Hf5Ru6Sn (Immm)

The starting structure is a guess, made by putting other elements into another crystal's structure, and relaxing or resizing it with learned potentials.

Method
Our DFT code relaxed the cell in r2SCAN, with our DFT code's soft PAW datasets, plane waves to 500 eV, Gaussian smearing of 0.1 eV. That geometry also served for LAK (VASP). A copy was also relaxed with PBEsol (our DFT code) and the machine-learned potential PET-OMAD-S.

Computing times, on virtual CPUs of a shared AMD EPYC server
Method | k-points | One run
r2SCAN (our DFT code) | 8×8×8 | 82 s on 4 CPUs
r2SCAN (VASP) | 8×8×8 | not given
PBEsol (our DFT code) | 8×8×8 | 92 s on 2 CPUs
LAK (VASP) | 8×8×8 | not given
OFR2 (VASP) | 8×8×8 | not given
HSE06 (our DFT code) | 8×8×8 | 2.3 min on 16 CPUs
PET-OMAD-S | n/a | under 1 s on 1 CPU
One run is the wall time to compute the 12-atom cell from scratch, at fixed geometry with those k-points, plus any analysis of its bands, orbitals and charges, which differs between methods.

The density of states is a broadened average over interpolated bands, and can be 20% or more from the value at the Fermi level itself.

Structure
The crystal is orthorhombic (Immm). Its primitive cell in extended XYZ format, in Å:
12
Lattice="-4.555 0 0 0 6.4525 0 2.2775 -3.2262 -6.8436" pbc="T T T"
Ru -2.277 4.874 0
Ru -2.277 1.578 0
Ru -2.278 -1.629 -4.542
Ru 0 4.855 -2.301
Ru -2.278 1.629 -4.542
Ru 0 1.598 -2.301
Sn 0 3.226 0
Hf 0 0 0
Hf -2.278 3.226 -2.23
Hf 0 0 -4.614
Hf 0 3.226 -4.543
Hf -2.278 0 -2.3

Properties
Property | Method and value
Formation energy (eV/atom) | r2SCAN gives −0.802, PBEsol gives −0.709, PET-OMAD-S gives −0.727
Bulk modulus (GPa) | PBEsol gives 213, PET-OMAD-S gives 198
Density of states within 0.4 eV of E_F (states/eV per atom) | r2SCAN gives 0.16, PBEsol gives 0.22, LAK gives 0.10
Shear modulus (GPa) | PBEsol gives 107, PET-OMAD-S gives 107

Stability
At 0 K, PBEsol finds no imaginary vibration at the zone centre.